Relaxed surfaces of RbTa16Si4Te16 (P4/m)

Miller indices refer to the conventional cell with roughly a = 14.7 Å, c = 4.8 Å. A slab's termination, or an adsorbate's site, needn't be the most stable one. Unless it was free, the lattice is the bulk crystal's, which may come from another functional.

A (130) slab (3 Rb, 12 Si, 48 Ta and 48 Te atoms), relaxed in r2SCAN+rVV10 with the first 70 atoms held:
111
Lattice="4.8053 0 0 0 46.457 0 0 0 33.0192" pbc="T T F"
Ta 2.403 18.652 12.217
Ta 2.403 41.88 12.229
Te 0 16.992 12.457
Te 0 40.236 12.456
Te 0 11.021 12.596
Te 0 34.25 12.611
Ta 0 22.745 13.207
Ta 0 45.97 13.211
Te 2.403 13.95 13.281
Te 2.403 37.166 13.315
Ta 0 19.559 13.699
Ta 0 42.792 13.703
Ta 2.403 21.271 14.118
Ta 2.403 44.487 14.118
Te 2.403 0.871 14.187
Te 2.403 8.42 14.186
Te 2.403 24.135 14.199
Rb 0 27.874 14.187
Te 2.403 31.614 14.174
Ta 2.403 11.261 14.256
Ta 2.403 34.477 14.255
Ta 0 12.957 14.671
Ta 0 36.19 14.674
Te 2.403 18.582 15.058
Te 2.403 41.799 15.093
Ta 0 9.779 15.163
Ta 0 33.004 15.167
Te 0 21.498 15.762
Te 0 44.727 15.778
Te 0 15.513 15.917
Te 0 38.757 15.917
Ta 2.403 13.869 16.144
Ta 2.403 37.096 16.157
Si 1.202 11.614 16.51
Si 3.604 11.614 16.51
Si 1.202 34.843 16.51
Si 3.604 34.843 16.51
Ta 2.403 9.36 16.875
Ta 2.403 32.589 16.863
Te 0 7.716 17.102
Te 0 30.929 17.102
Te 0 24.959 17.241
Te 0 1.73 17.257
Ta 0 13.45 17.856
Te 2.403 27.887 17.926
Ta 0 36.682 17.852
Te 2.403 4.646 17.961
Ta 0 10.272 18.348
Ta 0 33.496 18.345
Ta 2.403 11.967 18.763
Te 2.403 14.809 18.833
Te 2.403 22.357 18.832
Ta 2.403 35.208 18.764
Te 2.403 38.072 18.845
Rb 0 41.811 18.832
Te 2.403 45.551 18.82
Ta 2.403 1.958 18.901
Ta 2.403 25.198 18.902
Ta 0 3.67 19.32
Ta 0 26.894 19.316
Te 2.403 9.279 19.739
Te 2.403 32.52 19.704
Ta 0 0.484 19.813
Ta 0 23.716 19.809
Te 0 12.207 20.424
Te 0 35.435 20.408
Te 0 6.237 20.563
Te 0 29.45 20.563
Ta 2.403 4.576 20.802
Ta 2.403 27.806 20.79
Te 0 20.327 7.957
Te 0 43.52 7.95
Te 2.403 0.01 8.665
Te 2.403 23.264 8.68
Te 2.403 17.727 9.526
Te 2.403 40.935 9.548
Ta 2.403 20.571 9.601
Ta 2.403 43.781 9.599
Ta 0 22.279 10.02
Ta 0 45.483 10.009
Ta 0 19.069 10.508
Ta 0 42.293 10.512
Te 0 1.581 11.261
Te 0 24.858 11.276
Ta 2.403 23.17 11.518
Ta 2.403 46.39 11.505
Si 1.202 20.907 11.857
Si 3.604 20.907 11.857
Si 1.201 44.135 11.854
Si 3.604 44.135 11.854
Si 1.202 2.323 21.156
Si 3.604 2.323 21.156
Si 1.201 25.55 21.164
Si 3.604 25.55 21.164
Ta 2.403 0.072 21.506
Ta 2.403 23.296 21.514
Te 0 21.647 21.759
Te 0 44.844 21.763
Ta 0 4.162 22.501
Rb 0 9.066 22.512
Ta 0 27.392 22.508
Ta 0 0.978 22.999
Ta 0 24.203 23.01
Ta 2.403 2.689 23.411
Ta 2.403 25.904 23.421
Te 2.403 5.575 23.494
Te 2.403 28.75 23.472
Te 2.403 0.004 24.349
Te 2.403 23.219 24.355
Te 0 2.938 25.066
Te 0 26.165 25.069

A (310) slab (3 Rb, 12 Si, 48 Ta and 48 Te atoms), relaxed in r2SCAN+rVV10 with the first 62 atoms held:
111
Lattice="4.8053 0 0 0 46.457 0 0 0 33.1603" pbc="T T F"
Te 2.403 20.836 12.596
Te 2.403 44.076 12.631
Ta 2.403 13.259 13.519
Ta 2.403 36.477 13.526
Ta 2.403 10.023 13.569
Ta 2.403 33.258 13.579
Te 0 0.453 13.758
Te 0 18.083 13.805
Te 0 23.669 13.767
Te 0 41.321 13.817
Ta 0 11.638 14.211
Ta 0 34.872 14.211
Rb 0 4.646 14.257
Ta 0 20.876 14.303
Ta 0 44.11 14.304
Te 0 14.427 14.698
Te 0 32.08 14.747
Te 0 37.665 14.71
Te 0 8.839 14.757
Ta 2.403 22.49 14.935
Ta 2.403 45.725 14.946
Ta 2.403 19.271 14.989
Ta 2.403 42.489 14.996
Te 2.403 11.672 15.884
Te 2.403 34.912 15.919
Te 2.403 1.662 16.511
Te 2.403 24.855 16.522
Te 2.403 16.956 16.638
Ta 0 18.629 16.604
Si 1.202 20.906 16.58
Si 3.604 20.906 16.58
Ta 0 23.182 16.556
Te 2.403 40.15 16.649
Ta 0 41.857 16.609
Si 1.202 44.134 16.58
Si 3.604 44.134 16.58
Ta 0 46.411 16.551
Te 2.403 6.899 17.241
Te 2.403 30.139 17.276
Ta 2.403 19.321 18.225
Ta 2.403 22.54 18.171
Ta 2.403 42.543 18.215
Ta 2.403 45.779 18.165
Te 0 9.732 18.413
Te 0 32.973 18.403
Te 0 4.146 18.45
Te 0 27.384 18.463
Ta 0 6.939 18.949
Ta 0 20.935 18.857
Ta 0 30.173 18.949
Rb 0 37.166 18.903
Ta 0 44.158 18.857
Te 0 0.49 19.343
Te 0 18.142 19.393
Te 0 23.728 19.356
Te 0 41.359 19.403
Ta 2.403 5.334 19.635
Ta 2.403 8.553 19.581
Ta 2.403 28.552 19.641
Ta 2.403 31.788 19.591
Te 2.403 44.192 20.53
Te 2.403 20.975 20.565
Te 2.403 11.505 7.987
Te 2.403 34.796 7.978
Te 0 14.333 9.083
Te 0 37.61 9.109
Te 0 8.735 9.19
Te 0 32.01 9.172
Ta 0 11.545 9.647
Ta 0 34.815 9.643
Ta 2.403 13.181 10.283
Ta 2.403 33.206 10.335
Ta 2.403 36.437 10.297
Ta 2.403 9.935 10.353
Si 1.201 11.606 11.928
Si 3.604 11.606 11.928
Ta 0 13.886 11.891
Te 2.403 15.556 11.858
Si 1.201 34.842 11.927
Si 3.604 34.842 11.927
Ta 0 37.126 11.906
Te 2.403 38.796 11.892
Te 2.403 7.595 12.036
Ta 0 9.321 11.97
Te 2.403 30.896 11.999
Ta 0 32.563 11.958
Te 2.403 34.204 21.144
Si 1.201 6.969 21.233
Si 3.604 6.969 21.233
Ta 0 9.248 21.203
Te 2.403 10.915 21.162
Si 1.202 30.207 21.224
Si 3.604 30.207 21.224
Ta 0 32.481 21.197
Te 2.403 3.015 21.268
Ta 0 4.684 21.254
Te 2.403 26.219 21.284
Ta 0 27.937 21.269
Ta 2.403 8.605 22.825
Rb 0 23.851 22.775
Ta 2.403 31.85 22.811
Ta 2.403 5.374 22.863
Ta 2.403 28.62 22.857
Ta 0 6.996 23.517
Ta 0 30.237 23.504
Te 0 9.801 23.99
Te 0 33.042 23.986
Te 0 4.201 24.052
Te 0 27.427 24.092
Te 2.403 7.014 25.183
Te 2.403 30.268 25.175

A (120) slab (2 Rb, 8 Si, 32 Ta and 32 Te atoms), relaxed in r2SCAN+rVV10 with the first 47 atoms held:
74
Lattice="4.8053 0 0 0 32.85 0 0 0 33.6564" pbc="T T F"
Te 2.403 12.624 12.312
Te 2.403 7.021 12.426
Ta 2.403 9.824 12.897
Ta 0 11.444 13.547
Ta 0 18.117 13.52
Ta 0 21.341 13.482
Ta 0 8.228 13.585
Ta 2.403 19.753 14.176
Te 0 32.815 14.52
Te 2.403 16.958 14.727
Te 2.403 22.576 14.661
Ta 2.403 12.138 15.135
Te 0 13.798 15.143
Te 0 5.912 15.213
Ta 2.403 7.572 15.221
Si 1.202 9.855 15.178
Si 3.604 9.855 15.178
Rb 0 26.28 15.178
Te 2.403 2.752 15.629
Te 2.403 29.984 15.694
Te 0 19.745 15.836
Ta 2.403 32.807 16.18
Ta 0 1.593 16.836
Ta 0 8.266 16.808
Ta 0 11.482 16.771
Ta 0 31.22 16.874
Ta 2.403 9.886 17.459
Te 0 22.962 17.79
Te 2.403 12.689 17.93
Te 2.403 7.086 18.044
Ta 2.403 2.281 18.432
Te 0 3.958 18.43
Si 1.202 0 18.463
Si 3.604 0 18.463
Te 0 28.892 18.496
Ta 2.403 30.569 18.494
Te 2.403 25.764 18.882
Te 2.403 20.161 18.996
Te 0 9.888 19.136
Ta 2.403 22.964 19.467
Ta 0 1.631 20.052
Ta 0 24.584 20.117
Ta 0 31.257 20.09
Ta 0 21.368 20.155
Ta 2.403 0.043 20.746
Te 2.403 2.866 21.232
Te 2.403 30.098 21.297
Te 0 19.639 7.935
Te 2.403 16.802 9.126
Te 2.403 22.446 9.054
Rb 0 13.294 9.627
Ta 2.403 19.656 9.61
Ta 0 18.073 10.308
Ta 0 21.294 10.254
Te 0 9.809 11.189
Te 0 23.688 11.842
Ta 2.403 17.431 11.922
Si 1.201 19.709 11.893
Si 3.604 19.709 11.893
Ta 2.403 21.985 11.861
Te 0 15.773 11.991
Ta 2.403 25.288 21.706
Te 0 26.939 21.702
Te 0 19.048 21.796
Ta 2.403 20.717 21.785
Si 1.201 22.998 21.757
Si 3.604 22.998 21.757
Te 0 0.044 22.412
Ta 0 24.632 23.345
Ta 0 21.403 23.394
Ta 2.403 23.031 24.04
Te 2.403 25.843 24.492
Te 2.403 20.24 24.586
Te 0 23.057 25.709

A (210) slab (2 Rb, 8 Si, 32 Ta and 32 Te atoms), relaxed in r2SCAN+rVV10 with the first 49 atoms held:
74
Lattice="4.8053 0 0 0 32.85 0 0 0 33.5911" pbc="T T F"
Ta 0 30.6 12.202
Te 2.403 28.915 12.483
Te 0 6.668 12.788
Ta 0 9.504 12.887
Ta 2.403 1.852 13.187
Ta 2.403 11.191 13.284
Ta 2.403 31.506 13.695
Ta 2.403 8.012 13.793
Ta 0 0.346 14.102
Te 0 3.175 14.189
Te 2.403 13.757 14.521
Te 2.403 19.094 14.52
Ta 0 12.105 14.791
Te 0 30.502 15.038
Si 1.202 9.855 15.136
Si 3.604 9.855 15.136
Rb 0 26.28 15.136
Te 0 22.058 15.235
Ta 0 7.605 15.482
Te 2.403 0.616 15.753
Te 2.403 5.954 15.752
Te 0 16.535 16.084
Ta 0 19.364 16.171
Ta 2.403 11.698 16.48
Ta 2.403 21.054 16.578
Ta 2.403 8.519 16.989
Ta 2.403 17.858 17.086
Ta 0 10.206 17.386
Te 0 13.042 17.485
Te 2.403 23.645 17.79
Te 2.403 28.933 17.772
Ta 0 21.96 18.071
Te 0 7.517 18.312
Si 1.202 19.71 18.421
Si 3.604 19.71 18.421
Te 0 31.903 18.531
Ta 0 17.46 18.772
Te 2.403 10.487 19.071
Te 2.403 15.775 19.053
Te 0 26.378 19.358
Ta 0 29.214 19.457
Ta 2.403 21.562 19.757
Ta 2.403 30.901 19.854
Ta 2.403 18.366 20.265
Ta 2.403 27.722 20.363
Ta 0 20.056 20.672
Te 0 22.886 20.759
Te 2.403 0.616 21.091
Ta 0 31.815 21.361
Te 2.403 32.236 7.945
Te 0 2.351 8.623
Rb 0 6.063 9.434
Te 0 29.655 9.517
Ta 0 32.501 9.599
Ta 2.403 1.339 10.015
Ta 2.403 31.002 10.508
Te 2.403 3.935 11.238
Te 2.403 9.207 11.186
Ta 0 2.236 11.49
Te 0 12.181 11.94
Si 1.202 32.845 11.854
Si 3.603 32.845 11.854
Te 0 17.38 21.615
Si 1.201 29.565 21.714
Si 3.604 29.565 21.714
Ta 0 27.306 22.057
Te 2.403 20.335 22.317
Te 2.403 25.657 22.305
Ta 2.403 31.41 23.059
Ta 2.403 28.216 23.553
Ta 0 29.914 23.971
Te 0 32.757 24.041
Te 0 27.222 24.895
Te 2.403 30.169 25.618

A (101) slab (3 Rb, 12 Si, 48 Ta and 48 Te atoms), relaxed in r2SCAN+rVV10 with the first 43 atoms held:
111
Lattice="14.691 0 0 0 15.4569 0 0 0 29.6704" pbc="T T F"
Te 12.891 6.618 12.512
Te 13.497 14.33 12.517
Si 7.345 2.614 12.557
Te 9.14 6.325 12.608
Si 0 10.343 12.558
Te 8.539 14.119 12.586
Ta 6.648 5.048 13.025
Te 3.82 4.699 13.14
Ta 1.047 12.642 13.069
Te 3.765 11.851 13.328
Ta 12.668 11.723 13.37
Ta 9.515 3.646 13.484
Rb 0 2.988 13.699
Ta 5.176 2.33 13.914
Ta 2.023 9.709 14.028
Te 10.926 9.582 14.07
Te 10.871 1.277 14.259
Ta 13.644 8.79 14.329
Ta 8.043 0.928 14.373
Si 7.345 3.361 14.841
Te 6.152 7.313 14.812
Si 0 11.09 14.841
Te 5.551 15.108 14.791
Te 1.194 7.103 14.881
Te 1.8 14.814 14.887
Ta 13.999 13.525 15.308
Ta 8.405 5.658 15.354
Te 11.18 13.169 15.425
Te 11.147 4.87 15.611
Ta 5.319 4.73 15.657
Ta 2.167 12.126 15.766
Ta 12.524 10.801 16.199
Ta 9.372 2.739 16.308
Te 3.544 2.6 16.354
Te 3.511 9.757 16.541
Ta 6.286 1.812 16.612
Ta 0.692 9.402 16.657
Te 13.497 0.367 17.084
Si 7.345 4.108 17.124
Te 12.891 8.112 17.079
Si 0 11.837 17.125
Te 8.539 0.156 17.153
Te 9.14 7.819 17.175
Te 9.06 4.458 7.731
Te 13.518 12.656 7.918
Si 14.689 8.768 7.98
Te 4.04 2.98 8.097
Te 10.292 15.081 8.332
Ta 1.027 11.032 8.559
Ta 6.614 3.705 8.681
Te 3.7 10.27 8.778
Ta 12.726 10.143 8.866
Ta 9.52 2.121 9.089
Rb 13.801 0.567 9.33
Te 10.976 8.058 9.531
Ta 1.952 8.201 9.524
Ta 5.091 0.929 9.568
Te 5.684 13.729 9.7
Ta 13.658 7.333 9.817
Ta 8.107 14.965 9.972
Si 7.322 1.823 10.111
Te 1.804 13.261 10.22
Te 1.155 5.626 10.329
Te 6.138 5.898 10.262
Si 0.002 9.584 10.345
Ta 13.998 12.007 10.713
Ta 8.39 4.122 10.81
Te 11.191 11.653 10.771
Te 11.223 3.288 10.98
Ta 5.348 3.241 11.121
Ta 2.172 10.612 11.189
Ta 12.516 9.294 11.63
Te 3.488 1.108 11.817
Ta 9.333 1.286 11.794
Te 3.497 8.237 11.938
Ta 6.292 0.371 12.037
Ta 0.691 7.884 12.097
Ta 6.649 6.556 17.588
Ta 1.04 14.083 17.648
Te 3.837 6.212 17.747
Ta 12.705 13.175 17.878
Te 3.839 13.315 17.922
Ta 9.522 5.148 18.06
Ta 5.168 3.833 18.492
Ta 1.989 11.203 18.527
Rb 14.335 5.112 18.58
Te 10.853 11.121 18.649
Te 10.864 2.794 18.921
Ta 13.666 10.329 18.878
Ta 8.044 2.432 18.957
Si 7.342 4.851 19.339
Te 5.549 1.192 19.439
Te 6.176 8.775 19.365
Te 1.273 8.6 19.487
Si 0.005 12.636 19.562
Ta 13.908 14.956 19.694
Ta 8.372 7.102 19.863
Te 1.653 0.701 19.991
Ta 5.384 6.218 20.175
Te 11.062 6.383 20.194
Ta 2.234 13.488 20.167
Ta 12.469 12.307 20.554
Ta 9.293 4.279 20.834
Te 3.62 4.154 20.909
Ta 0.766 10.834 21.045
Ta 6.312 3.397 21.121
Te 11.64 14.815 21.168
Te 8.503 1.753 21.713
Si 7.341 5.66 21.707
Te 13.009 10.022 21.953
Te 3.088 11.773 22.09

A (201) slab (3 Rb, 12 Si, 48 Ta and 48 Te atoms), relaxed in r2SCAN+rVV10 with the first 51 atoms held:
111
Lattice="14.691 0 0 0 17.5553 0 0 0 29.9646" pbc="T T F"
Te 3.544 2.946 12.545
Ta 9.372 3.069 12.464
Te 10.926 11.725 12.544
Ta 2.023 11.837 12.471
Ta 6.648 7.075 12.715
Ta 13.999 15.854 12.714
Si 7.345 4.604 12.896
Te 3.82 6.768 12.916
Si 0 13.381 12.896
Te 11.18 15.541 12.919
Ta 6.286 2.253 12.998
Ta 13.644 11.028 13
Ta 9.515 5.841 13.522
Ta 2.167 14.622 13.52
Te 13.497 0.981 13.831
Rb 0 5.261 13.901
Te 6.152 9.727 13.851
Te 8.539 0.795 13.952
Te 1.194 9.542 13.972
Ta 5.176 4.682 14.28
Ta 12.524 13.455 14.283
Ta 8.405 8.27 14.804
Ta 1.047 17.05 14.803
Te 10.871 3.755 14.887
Si 7.345 5.919 14.907
Te 3.511 12.537 14.884
Si 0 14.697 14.907
Ta 8.043 3.448 15.088
Ta 0.692 12.224 15.089
Ta 5.319 7.453 15.339
Te 11.147 7.576 15.258
Ta 12.668 16.241 15.332
Te 3.765 16.353 15.258
Te 5.551 2.323 15.823
Te 12.891 11.089 15.831
Te 1.8 2.065 15.993
Te 9.14 10.83 16.001
Ta 9.372 5.7 16.485
Ta 2.023 14.468 16.492
Te 3.544 5.577 16.566
Te 10.926 14.355 16.566
Ta 13.999 0.929 16.735
Ta 6.648 9.706 16.736
Te 11.18 0.616 16.94
Si 7.345 7.234 16.917
Te 3.82 9.398 16.937
Si 0 16.012 16.917
Ta 6.286 4.883 17.02
Ta 13.644 13.659 17.021
Ta 9.515 8.471 17.544
Ta 2.167 17.253 17.541
Te 8.907 4.451 7.178
Te 1.728 13.852 7.634
Te 4.121 3.8 8.541
Te 11.47 12.484 8.474
Ta 6.747 4.564 8.821
Ta 14.027 13.36 8.85
Ta 9.495 3.368 9.585
Ta 2.247 12.137 9.69
Te 6.225 7.121 9.755
Te 13.474 15.903 9.786
Te 10.614 0.97 10.337
Te 3.307 9.711 10.344
Rb 14.243 1.857 10.362
Ta 12.504 10.914 10.45
Ta 5.141 2.142 10.452
Si 0.024 11.949 10.743
Si 7.356 3.182 10.761
Ta 1.043 14.387 10.823
Ta 8.398 5.633 10.862
Te 11.18 4.944 11.164
Te 13.045 8.337 11.234
Te 5.68 17.126 11.181
Ta 8.057 0.884 11.276
Ta 5.381 4.812 11.324
Ta 0.743 9.665 11.264
Ta 12.726 13.588 11.33
Te 3.842 13.732 11.268
Te 1.83 16.99 11.935
Te 9.162 8.205 11.96
Te 13.537 3.558 17.86
Te 6.17 12.299 17.87
Te 8.546 3.415 17.977
Te 1.215 12.184 18
Rb 14.428 8.748 18.185
Ta 5.162 7.316 18.303
Ta 12.512 16.094 18.301
Ta 1.035 2.047 18.797
Ta 8.365 10.822 18.791
Si 7.334 8.516 18.867
Si 14.684 17.298 18.867
Te 10.849 6.42 18.991
Te 3.494 15.206 18.979
Ta 8.03 6.079 19.122
Ta 0.687 14.863 19.128
Ta 12.721 1.277 19.294
Te 3.706 1.412 19.262
Ta 5.363 10.042 19.31
Te 11.047 10.2 19.296
Te 5.527 5.007 19.899
Te 12.874 13.793 19.905
Ta 9.276 8.346 20.461
Ta 1.942 17.138 20.456
Te 3.604 8.24 20.552
Te 10.99 17.03 20.551
Si 14.676 1.142 20.937
Si 7.321 9.908 20.94
Ta 6.304 7.567 20.963
Ta 13.677 16.351 20.97
Te 8.491 6.126 21.958
Te 1.17 14.91 21.962

A (201) slab (5 Rb, 20 Si, 80 Ta and 80 Te atoms), relaxed in r2SCAN+rVV10 with the first 51 atoms held:
185
Lattice="14.691 0 0 0 17.5553 0 0 0 38.0071" pbc="T T F"
Ta 9.372 5.7 16.485
Ta 2.023 14.468 16.492
Te 3.544 5.577 16.566
Te 10.926 14.355 16.566
Ta 13.999 0.929 16.735
Ta 6.648 9.706 16.736
Te 11.18 0.616 16.94
Si 7.345 7.234 16.917
Te 3.82 9.398 16.937
Si 0 16.012 16.917
Ta 6.286 4.883 17.02
Ta 13.644 13.659 17.021
Ta 9.515 8.471 17.544
Ta 2.167 17.253 17.541
Te 13.497 3.611 17.852
Rb 0 7.892 17.923
Te 6.152 12.358 17.872
Te 8.539 3.426 17.973
Te 1.194 12.173 17.993
Ta 5.176 7.313 18.302
Ta 12.524 16.086 18.304
Ta 1.047 2.125 18.824
Ta 8.405 10.9 18.826
Te 10.871 6.386 18.908
Si 7.345 8.55 18.928
Te 3.511 15.168 18.905
Si 0 17.327 18.928
Ta 8.043 6.078 19.109
Ta 0.692 14.854 19.11
Te 3.765 1.429 19.28
Te 11.147 10.207 19.279
Ta 12.668 1.316 19.353
Ta 5.319 10.084 19.36
Te 5.551 4.954 19.845
Te 12.891 13.719 19.853
Te 1.8 4.695 20.014
Te 9.14 13.461 20.022
Ta 9.372 8.331 20.507
Ta 2.023 17.098 20.513
Te 3.544 8.208 20.587
Te 10.926 16.986 20.587
Ta 13.999 3.56 20.756
Ta 6.648 12.336 20.757
Si 0 1.087 20.938
Si 7.345 9.865 20.938
Te 11.18 3.247 20.961
Ta 6.286 7.514 21.041
Te 3.82 12.029 20.958
Ta 13.644 16.289 21.043
Ta 2.167 2.328 21.562
Ta 9.515 11.102 21.565
Te 1.674 13.721 7.626
Te 9.056 4.999 7.741
Te 4.036 3.692 8.571
Te 11.419 12.361 8.574
Ta 6.624 4.541 8.885
Ta 13.989 13.239 8.878
Te 10.276 0.532 9.604
Ta 9.509 3.136 9.698
Ta 2.224 12.065 9.719
Te 6.152 7.085 9.816
Te 13.438 15.796 9.777
Rb 13.79 1.798 10.309
Te 3.312 9.661 10.38
Ta 5.1 2.092 10.522
Ta 12.485 10.809 10.551
Si 7.323 3.119 10.773
Ta 8.389 5.535 10.817
Si 0.011 11.86 10.772
Ta 1.015 14.329 10.821
Te 11.211 4.766 11.212
Ta 8.129 0.857 11.266
Te 13.092 8.257 11.345
Te 3.818 13.713 11.254
Ta 5.344 4.761 11.353
Ta 0.775 9.606 11.372
Ta 12.7 13.498 11.364
Te 5.716 17.137 11.375
Te 9.169 8.147 11.917
Te 1.781 16.966 11.905
Ta 9.328 3.082 12.546
Ta 2.006 11.84 12.52
Te 3.512 2.903 12.636
Te 10.891 11.641 12.648
Ta 6.653 7.03 12.695
Ta 13.986 15.784 12.688
Si 7.332 4.574 12.9
Te 3.803 6.727 12.884
Si 0.002 13.326 12.9
Te 11.156 15.494 12.887
Ta 6.321 2.255 13.033
Ta 13.69 11.014 13.063
Ta 9.505 5.818 13.51
Ta 2.15 14.605 13.505
Te 13.452 0.959 13.814
Te 6.147 9.705 13.818
Te 8.624 0.739 14
Te 1.256 9.509 14.1
Ta 5.186 4.654 14.279
Rb 14.504 4.734 14.327
Ta 12.536 13.418 14.29
Ta 8.406 8.256 14.791
Ta 1.031 17.037 14.785
Te 10.87 3.75 14.91
Si 7.344 5.915 14.91
Te 3.542 12.552 14.9
Si 14.689 14.685 14.907
Ta 8.034 3.445 15.103
Ta 0.705 12.218 15.1
Te 11.156 7.569 15.23
Te 3.757 16.363 15.228
Ta 5.321 7.446 15.335
Ta 12.665 16.222 15.328
Te 5.558 2.289 15.851
Te 12.906 11.062 15.882
Te 1.805 2.048 15.984
Te 9.136 10.82 15.992
Te 13.512 6.254 21.844
Te 6.163 14.984 21.884
Te 8.54 6.055 21.993
Te 1.194 14.817 22.024
Ta 12.521 1.172 22.324
Ta 5.173 9.939 22.321
Rb 14.395 10.197 22.408
Ta 1.053 4.759 22.847
Te 3.512 0.251 22.937
Si 14.689 2.407 22.95
Te 10.856 9.013 22.947
Si 7.342 11.175 22.95
Ta 8.407 13.523 22.867
Ta 8.036 8.703 23.132
Ta 0.692 17.494 23.136
Te 3.779 4.051 23.285
Te 11.15 12.819 23.317
Ta 12.679 3.971 23.374
Ta 5.318 12.714 23.387
Te 5.548 7.582 23.871
Te 12.867 16.382 23.879
Te 1.837 7.339 24.071
Te 9.15 16.093 24.12
Ta 2.02 2.194 24.54
Ta 9.356 10.957 24.548
Te 10.917 2.086 24.596
Te 3.53 10.831 24.597
Ta 14.023 6.219 24.755
Ta 6.649 14.964 24.776
Si 0.003 3.728 24.95
Te 11.215 5.952 25.004
Si 7.334 12.479 24.959
Te 3.838 14.697 25.015
Ta 13.639 1.397 25.079
Ta 6.275 10.146 25.069
Ta 2.187 4.96 25.577
Ta 9.514 13.709 25.615
Te 6.187 0.001 25.938
Te 13.579 8.855 25.913
Te 8.522 8.666 26.021
Te 1.204 17.468 26.043
Rb 14.527 14.007 26.093
Ta 12.518 3.834 26.336
Ta 5.149 12.571 26.345
Ta 1.07 7.322 26.841
Si 0.008 5.028 26.896
Si 7.324 13.763 26.915
Ta 8.37 16.064 26.873
Te 3.497 2.913 27.027
Te 10.831 11.649 27.058
Ta 0.686 2.589 27.17
Ta 8.01 11.321 27.17
Ta 12.748 6.572 27.336
Te 3.736 6.664 27.304
Ta 5.367 15.299 27.37
Te 11.055 15.425 27.374
Te 5.498 10.26 27.942
Te 12.864 1.537 27.951
Ta 1.953 4.853 28.499
Ta 9.263 13.579 28.523
Te 11.002 4.783 28.589
Te 3.589 13.499 28.598
Ta 13.687 4.089 29.009
Si 0.011 6.424 28.976
Ta 6.285 12.809 29.01
Si 7.314 15.141 29.005
Te 1.167 2.63 30.006
Te 8.462 11.357 30.011

A (121) slab (3 Rb, 12 Si, 48 Ta and 48 Te atoms), relaxed in r2SCAN+rVV10 with the first 55 atoms held:
111
Lattice="15.4569 0 0 2.9878 17.2992 0 0 0 30.2611" pbc="T T F"
Te 13.32 1.51 12.246
Ta 5.658 11.035 12.251
Te 14.33 5.213 12.531
Te 9.582 8.217 12.493
Te 16.734 8.363 12.624
Ta 11.723 6.367 12.817
Ta 10.632 1.662 13.186
Ta 7.908 3.386 13.164
Si 10.343 4.22 13.196
Si 4.108 12.87 13.196
Ta 6.541 13.709 13.225
Ta 3.824 15.428 13.203
Ta 2.739 10.718 13.573
Te 13.169 8.716 13.777
Te 4.87 8.842 13.918
Te 15.613 11.871 13.851
Ta 8.79 6.045 14.147
Te 16.602 15.573 14.145
Ta 12.642 3.601 14.184
Rb 2.988 4.823 14.165
Te 7.819 11.372 14.186
Te 1.106 0.804 14.413
Te 8.807 15.074 14.48
Te 8.263 0.93 14.554
Ta 6.224 16.227 14.758
Si 11.09 5.426 15.135
Ta 10.801 7.984 15.144
Ta 5.14 11.517 15.128
Ta 2.422 13.236 15.106
Si 4.855 14.076 15.135
Ta 13.525 6.261 15.167
Ta 9.709 3.279 15.513
Te 4.699 1.284 15.707
Te 11.851 1.43 15.838
Te 7.103 4.433 15.8
Te 14.814 3.922 16.124
Te 8.112 8.136 16.085
Ta 7.152 13.447 16.13
Ta 3.306 15.91 16.079
Te 15.824 7.625 16.41
Te 11.075 10.628 16.371
Te 2.771 10.774 16.502
Ta 13.217 8.779 16.696
Ta 9.402 5.797 17.043
Ta 2.33 0.541 17.081
Ta 12.126 4.074 17.065
Si 11.837 6.632 17.075
Si 5.602 15.281 17.074
Ta 8.035 16.121 17.104
Ta 4.233 13.13 17.451
Te 14.663 11.128 17.656
Te 17.107 14.283 17.729
Te 6.364 11.254 17.797
Te 15.108 0.686 18.023
Ta 10.284 8.457 18.026
Te 4.652 13.691 7.989
Te 12.406 2.564 8.337
Te 7.976 5.396 8.358
Ta 10.297 4.144 9.103
Si 2.583 10.4 9.32
Ta 4.967 11.301 9.41
Ta 2.343 12.93 9.382
Te 11.716 6.379 9.884
Te 6.255 8.995 10.312
Te 15.154 13.08 10.28
Ta 11.244 1.29 10.461
Ta 7.313 3.795 10.465
Te 7.26 12.624 10.542
Te 17.965 15.599 10.483
Rb 1.098 1.591 10.667
Ta 4.704 13.808 10.863
Si 9.521 2.917 11.1
Ta 11.984 3.868 11.305
Ta 9.313 5.551 11.304
Ta 3.638 9.177 11.287
Ta 16.455 10.824 11.278
Si 3.374 11.69 11.319
Te 5.674 1.856 11.528
Te 13.143 16.299 11.475
Ta 8.262 0.942 11.835
Te 6.219 16.158 11.804
Te 6.557 5.768 12.24
Ta 17.253 13.481 12.208
Rb 4.884 7.89 17.82
Te 9.372 13.735 18.028
Ta 14.155 6.027 18.059
Ta 4.69 1.263 18.437
Te 9.751 3.338 18.441
Te 2.778 3.22 18.719
Te 7.254 0.382 18.784
Si 12.571 7.808 18.951
Ta 14.946 8.683 18.998
Ta 12.31 10.323 18.982
Ta 6.629 13.95 18.964
Ta 3.966 15.633 18.957
Si 6.426 16.58 19.161
Ta 11.231 5.684 19.397
Te 8.668 6.862 19.737
Ta 1.719 0.921 19.797
Te 13.412 3.903 19.77
Ta 8.642 15.703 19.797
Te 16.272 6.42 19.987
Te 9.688 10.506 19.961
Te 4.228 13.145 20.403
Ta 13.614 6.557 20.873
Ta 10.977 8.203 20.857
Si 13.363 9.091 20.95
Ta 5.67 15.372 21.173
Te 7.985 14.129 21.926
Te 3.652 17.013 21.999
Te 11.303 5.81 22.266
